Relaxed point defects in Ac2TiO5 (P21/c)

Each is one defect in a periodic cell, named by the atoms that it adds and removes. Nearby atoms may have rearranged, and its site needn't be the most stable one. Unless it was free, the lattice is the bulk crystal's, which may come from another functional.

One O vacancy (Ac16O39Ti8, charge +2), loosely relaxed in r2SCAN:
63
Lattice="7.7424 0 7.045 2.2149 7.7171 -7.049 -2.2149 7.7171 7.049" pbc="T T T"
Ac 2.368 8.863 -4.1
O 2.122 6.019 -3.921
O 4.729 8.661 -3.375
O 2.86 11.05 -2.531
Ac 5.708 6.804 -1.823
O 1.949 8.08 -1.761
O 8.2 7.179 -0.955
O 0.982 5.656 -0.584
Ac 1.351 10.454 -0.565
Ac 1.354 3.053 -0.512
Ti 2.103 7.045 -0.3
O 1.137 13.191 -0.151
O 6.123 8.835 -0.088
O 3.858 6.655 0.112
Ti 7.883 8.476 0.321
O 3.719 10.592 0.318
O 3.674 3.014 0.385
O 1.74 8.281 1.019
Ac 4.708 4.815 1.715
Ac 4.56 12.487 1.676
O 8.036 7.461 1.791
O 0.797 11.25 1.846
O 0.534 4.288 1.916
Ac 4.202 8.667 1.871
O 7.164 4.363 2.586
Ac 0.295 8.965 2.916
O 5.136 6.763 3.235
Ti 0.986 12.307 3.291
O 5.041 2.671 3.38
O 4.999 10.517 3.469
Ti 0.909 4.848 3.559
O 2.716 4.944 3.699
O 2.753 12.646 3.695
Ti 6.786 3.039 3.813
O 2.602 8.701 3.914
Ti 6.754 10.956 3.852
O 7.919 9.596 3.967
Ac 7.493 6.529 4.162
O 0.146 6.475 4.418
O 0.624 11.009 4.564
Ac 3.576 6.791 5.219
Ac 3.059 2.885 5.338
O 6.864 4.079 5.274
O 6.962 11.972 5.325
Ac 3.12 10.657 5.422
O 5.968 7.116 6.104
Ti 0.005 6.759 6.38
O 3.926 4.759 6.707
O 4.021 12.572 6.753
O 1.661 6.574 7.108
O 3.911 8.771 7.067
O -0.426 8.349 7.173
Ti 5.688 8.369 7.42
O 6.771 9.781 7.511
O 6.806 2.161 7.64
Ac 6.225 4.92 7.58
Ac 6.389 12.76 7.679
Ac 1.847 8.649 8.755
O 6.094 7.323 8.879
O 4.82 4.55 9.623
O 2.822 6.831 10.209
Ac 5.043 6.7 11.089
O 5.735 9.349 11.154

One O vacancy (Ac16O39Ti8), loosely relaxed in r2SCAN:
63
Lattice="7.7424 0 7.045 2.2149 7.7171 -7.049 -2.2149 7.7171 7.049" pbc="T T T"
Ac 2.486 8.72 -4.082
O 2.101 5.951 -3.933
O 4.847 8.602 -3.185
O 2.83 10.879 -2.662
Ac 5.817 6.766 -1.83
O 1.84 7.938 -1.76
Ac 1.385 2.756 -0.608
Ac 1.359 10.431 -0.629
O 1.003 13.357 -0.367
O 1.048 5.507 -0.303
Ti 2.098 6.971 -0.263
O 6.157 8.838 -0.079
O 3.884 6.668 0.09
O 3.721 2.926 0.303
Ti 7.918 8.478 0.318
O 3.718 10.629 0.286
O 1.773 0.629 0.976
O 1.758 8.298 0.966
Ac 4.646 4.815 1.67
O 0.801 11.272 1.735
Ac 4.644 12.534 1.666
O 8.065 7.429 1.765
Ac 4.194 8.682 1.838
O 7.089 4.471 2.553
Ac 0.248 8.815 2.91
O -0.162 6.025 3.029
O 5.115 6.791 3.191
Ti 0.995 12.259 3.223
O 4.991 2.787 3.427
Ti 0.98 4.667 3.388
O 4.98 10.517 3.424
O 2.793 4.897 3.576
O 2.753 12.648 3.629
Ti 6.753 3.171 3.815
O 2.618 8.651 3.823
Ti 6.751 10.881 3.804
O 7.824 9.448 3.924
Ac 7.448 6.603 4.108
O 0.638 10.97 4.491
Ac 3.515 6.751 5.184
Ac 3.074 2.889 5.34
O 6.951 4.149 5.312
O -0.316 8.054 5.284
O 6.978 11.886 5.281
Ac 3.078 10.618 5.356
O 5.976 7.106 6.07
O 6.038 14.907 6.092
O 3.99 4.79 6.71
O 4.038 12.507 6.715
Ti -0.102 7.041 6.757
O 3.857 8.793 6.91
O 1.662 6.683 7.186
Ti 5.62 8.432 7.307
O 6.734 9.835 7.415
O 6.85 2.169 7.607
Ac 6.336 5.013 7.642
Ac 6.395 12.7 7.647
O 5.769 7.455 8.799
Ac 1.99 8.668 8.901
O 4.853 4.46 9.58
O 2.912 6.771 10.261
O 5.636 9.478 10.971
Ac 5.274 6.605 11.16

One O vacancy (Ac16O39Ti8, charge +1, atomic moments summing to 0.6 μB), loosely relaxed in r2SCAN:
63
Lattice="7.7424 0 7.045 2.2149 7.7171 -7.049 -2.2149 7.7171 7.049" pbc="T T T"
Ac 2.445 8.817 -4.151
O 2.13 6.007 -3.907
O 4.777 8.65 -3.28
O 2.89 10.998 -2.532
Ac 5.726 6.793 -1.823
O 1.916 8.065 -1.767
O 8.168 7.18 -0.976
O 0.992 5.636 -0.559
Ac 1.346 10.456 -0.597
Ac 1.367 2.967 -0.494
Ti 2.094 7.039 -0.302
O 0.953 13.369 -0.312
O 6.105 8.826 -0.063
O 3.853 6.659 0.11
Ti 7.869 8.46 0.318
O 3.701 10.628 0.32
O 3.699 3.008 0.361
O 1.727 8.287 1.01
Ac 4.569 12.538 1.649
Ac 4.701 4.828 1.719
O 8.057 7.435 1.778
O 0.798 11.266 1.811
O 0.545 4.202 1.892
Ac 4.188 8.689 1.858
O 7.152 4.391 2.584
Ac 0.296 8.915 2.953
O 5.134 6.787 3.216
Ti 0.988 12.291 3.282
O 5.028 2.725 3.408
O 4.98 10.528 3.422
Ti 0.936 4.799 3.54
O 2.755 4.916 3.688
O 2.754 12.639 3.683
Ti 6.785 3.069 3.815
Ti 6.743 10.927 3.807
O 2.611 8.708 3.893
O 7.897 9.559 3.91
Ac 7.495 6.558 4.149
O 0.188 6.371 4.332
O 0.626 10.994 4.554
Ac 3.539 6.788 5.22
O 6.895 4.089 5.286
O 6.929 11.908 5.305
Ac 3.072 2.882 5.355
Ac 3.124 10.649 5.423
O 5.968 7.114 6.094
Ti -0.078 6.959 6.468
O 3.93 4.781 6.716
O 4.017 12.556 6.752
O 1.662 6.7 7.072
O 3.928 8.782 7.063
Ti 5.696 8.364 7.415
O 6.766 9.788 7.478
O 6.78 2.154 7.587
Ac 6.26 4.924 7.578
O -0.458 8.38 7.703
Ac 6.392 12.745 7.664
Ac 1.883 8.663 8.808
O 6.106 7.317 8.876
O 4.836 4.544 9.609
O 2.855 6.808 10.228
Ac 5.12 6.649 11.132
O 5.701 9.357 11.102

One O vacancy (Ac16O39Ti8, charge -2, atomic moments summing to 1.2 μB), loosely relaxed in r2SCAN:
63
Lattice="7.7424 0 7.045 2.2149 7.7171 -7.049 -2.2149 7.7171 7.049" pbc="T T T"
Ac 2.5 8.778 -4.153
O 2.184 6.055 -3.821
O 4.866 8.599 -3.216
O 2.908 10.814 -2.597
Ac 5.782 6.753 -1.869
O 1.792 8.087 -1.731
Ac 1.345 2.738 -0.571
O 0.954 5.64 -0.587
Ac 1.395 10.505 -0.623
Ti 2.037 7.048 -0.26
O 0.938 13.395 -0.308
O 6.104 8.756 -0.089
O 3.819 6.675 0.074
O 3.726 2.963 0.332
Ti 7.861 8.313 0.313
O 3.741 10.669 0.307
O 1.783 8.471 0.941
O 0.685 3.655 1.705
Ac 4.633 4.851 1.686
Ac 4.661 12.546 1.661
O 8.038 7.284 1.766
Ac 4.169 8.701 1.847
O 0.832 11.355 1.761
O 7.081 4.505 2.605
Ac 0.28 8.897 2.884
O 5.098 6.818 3.191
Ti 1.06 4.516 3.279
Ti 1.011 12.316 3.266
O 4.957 2.805 3.401
O 4.992 10.549 3.398
O 2.823 4.864 3.641
O 2.785 12.646 3.635
Ti 6.727 3.128 3.786
O 2.639 8.713 3.83
O 7.797 9.426 3.755
Ti 6.765 10.89 3.771
Ac 7.444 6.629 4.185
O 0.63 11.011 4.507
Ac 3.513 6.762 5.223
O 6.907 4.003 5.342
O -0.419 8.08 5.25
O 6.992 11.809 5.302
Ac 3.107 2.875 5.368
Ac 3.084 10.628 5.377
O 5.869 7.005 6.123
O 5.965 14.778 6.053
O 3.97 4.747 6.733
Ti -0.083 7.003 6.677
O 4.006 12.516 6.74
O 3.837 8.788 6.8
O 1.687 6.678 7.21
O 6.827 1.921 7.5
Ti 5.614 8.436 7.452
Ac 6.392 5.017 7.622
O 6.668 9.934 7.605
Ac 6.36 12.614 7.658
O -0.367 8.341 7.978
Ac 2.031 8.669 8.844
O 6.231 7.295 8.861
O 4.871 4.507 9.589
O 2.939 6.786 10.245
O 5.561 9.398 10.876
Ac 5.285 6.649 11.153

One O vacancy (Ac16O39Ti8, charge -1, atomic moments summing to 0.7 μB), loosely relaxed in r2SCAN:
63
Lattice="7.7424 0 7.045 2.2149 7.7171 -7.049 -2.2149 7.7171 7.049" pbc="T T T"
Ac 2.474 8.74 -4.14
O 2.194 6.073 -3.804
O 4.85 8.603 -3.209
O 2.866 10.858 -2.569
Ac 5.784 6.757 -1.854
O 1.836 8.112 -1.751
Ac 1.352 2.744 -0.591
Ac 1.356 10.483 -0.594
O 0.948 5.69 -0.529
Ti 2.072 7.067 -0.308
O 0.962 13.376 -0.344
O 6.114 8.769 -0.094
O 3.838 6.658 0.073
O 3.718 2.953 0.326
Ti 7.871 8.324 0.303
O 3.713 10.636 0.304
O 1.803 0.627 0.949
O 1.763 8.365 0.972
O 0.677 3.739 1.65
Ac 4.652 4.833 1.681
Ac 4.631 12.527 1.657
O 8.059 7.285 1.751
O 0.866 11.372 1.771
Ac 4.181 8.685 1.851
O 7.089 4.498 2.596
Ac 0.26 8.945 2.895
O 5.104 6.801 3.191
Ti 1.07 4.42 3.256
Ti 1.025 12.335 3.279
O 4.961 2.803 3.407
O 4.979 10.545 3.394
O 2.786 4.926 3.63
O 7.781 9.407 3.745
O 2.797 12.655 3.653
Ti 6.734 3.134 3.786
O 2.638 8.716 3.831
Ti 6.754 10.876 3.765
Ac 7.432 6.632 4.168
O 0.632 11.027 4.512
Ac 3.515 6.783 5.222
O -0.361 8.025 5.237
O 6.937 4.032 5.327
O 6.995 11.794 5.298
Ac 3.094 2.874 5.372
Ac 3.101 10.628 5.384
O 5.978 14.786 6.043
O 5.856 6.976 6.11
O 3.939 4.747 6.725
Ti -0.113 7.034 6.726
O 4.015 12.517 6.745
O 3.873 8.798 6.862
O 1.651 6.671 7.162
Ti 5.664 8.426 7.425
O 6.837 1.937 7.496
Ac 6.332 4.991 7.597
Ac 6.36 12.619 7.649
O 6.7 9.936 7.664
O 6.262 7.279 8.856
Ac 2.008 8.691 8.859
O 4.846 4.508 9.59
O 2.938 6.795 10.223
O 5.578 9.407 10.908
Ac 5.277 6.634 11.144
